Relaxed structures: Fm-3m Al(100) on P4mm BaTiO3(100)

2 cells of Al(100) on 1 of BaTiO3(100), with [010] along [010]; the film is strained by +1.5% and +0.0% in the plane and −0.7% along its normal. The learned potential PET-MAD placed the film on the substrate, for up to three pairs of terminations. DFT then relaxed up to 6 Å on each side of the interface, with the rest of the substrate held and the rest of the film rigid, and the same atoms of each slab alone.

The interface (Al12Ba5O15Ti5), relaxed in r2SCAN+rVV10:
37
Lattice="3.9762 0 0 0 4.0379 0 0 0 43.2" pbc="T T F"
O 1.981 1.968 6.721
Ba 0.01 0.02 6.766
O 3.968 1.98 8.632
Ti 2.004 2.074 8.614
O 1.986 3.969 8.624
Ba 0.004 0.014 10.672
O 1.986 1.972 10.661
O 0 1.974 12.632
Ti 1.988 2.087 12.632
O 1.988 3.953 12.632
Ba 0 0.013 14.62
O 1.988 1.974 14.62
O 0 1.974 16.608
Ti 1.988 2.087 16.608
O 1.988 3.953 16.608
Ba 0 0.013 18.596
O 1.988 1.974 18.596
O 0.024 1.976 20.608
Ti 1.958 2.059 20.564
O 1.995 3.966 20.598
O 1.993 1.989 22.589
Ba 3.973 4.024 22.55
Ti 1.989 1.995 24.518
O 1.987 4.013 24.626
O 3.976 1.994 24.668
Al 0 1.997 26.541
Al 1.988 4.015 26.501
Al 3.976 4.015 28.437
Al 1.987 1.995 28.543
Al 3.975 1.997 30.505
Al 1.988 4.016 30.498
Al 1.987 1.995 32.578
Al 3.975 4.014 32.578
Al 0 1.994 34.58
Al 1.988 4.013 34.58
Al 1.988 1.993 36.598
Al 0.001 4.012 36.598

The strained slab of Fm-3m Al(100) alone (Al12), relaxed in r2SCAN+rVV10:
12
Lattice="3.9762 0 0 0 4.0379 0 0 0 24" pbc="T T F"
Al 0 1.999 6.922
Al 1.988 4.018 6.922
Al 1.988 1.999 8.923
Al 0 4.018 8.923
Al 0 1.999 10.918
Al 1.988 4.018 10.918
Al 1.988 1.999 13.004
Al 0 4.018 13.004
Al 0 1.998 15.006
Al 1.988 4.017 15.006
Al 1.989 1.997 17.024
Al 0.001 4.016 17.024

The interface (Al12Ba5O15Ti5), relaxed in r2SCAN+rVV10:
37
Lattice="3.9762 0 0 0 4.0379 0 0 0 44.8" pbc="T T F"
O 0.096 1.929 6.718
O 2.035 3.887 6.74
Ti 1.912 2.096 6.851
Ba 3.957 0.009 8.651
O 2.011 1.966 8.731
O 0.048 1.962 10.718
Ti 1.919 2.101 10.736
O 2.007 3.935 10.721
Ba 0 0.013 12.704
O 1.988 1.974 12.704
O 0 1.974 14.692
Ti 1.988 2.087 14.692
O 1.988 3.953 14.692
Ba 0 0.013 16.68
O 1.988 1.974 16.68
O 0 1.974 18.668
Ti 1.988 2.087 18.668
O 1.988 3.953 18.668
Ba 0.002 0.009 20.637
O 1.986 1.974 20.629
O 3.969 1.986 22.66
Ti 2.001 2.07 22.692
O 1.986 3.974 22.667
Ba 0.005 0.015 24.556
O 1.983 1.973 24.573
Al 1.979 0.035 28.081
Al 3.967 2.053 28.076
Al 3.967 0.034 30.081
Al 1.979 2.053 30.074
Al 1.978 0.034 32.069
Al 3.966 2.053 32.068
Al 3.966 0.034 34.154
Al 1.978 2.053 34.154
Al 1.979 0.033 36.155
Al 3.967 2.052 36.155
Al 3.968 0.032 38.174
Al 1.979 2.051 38.174
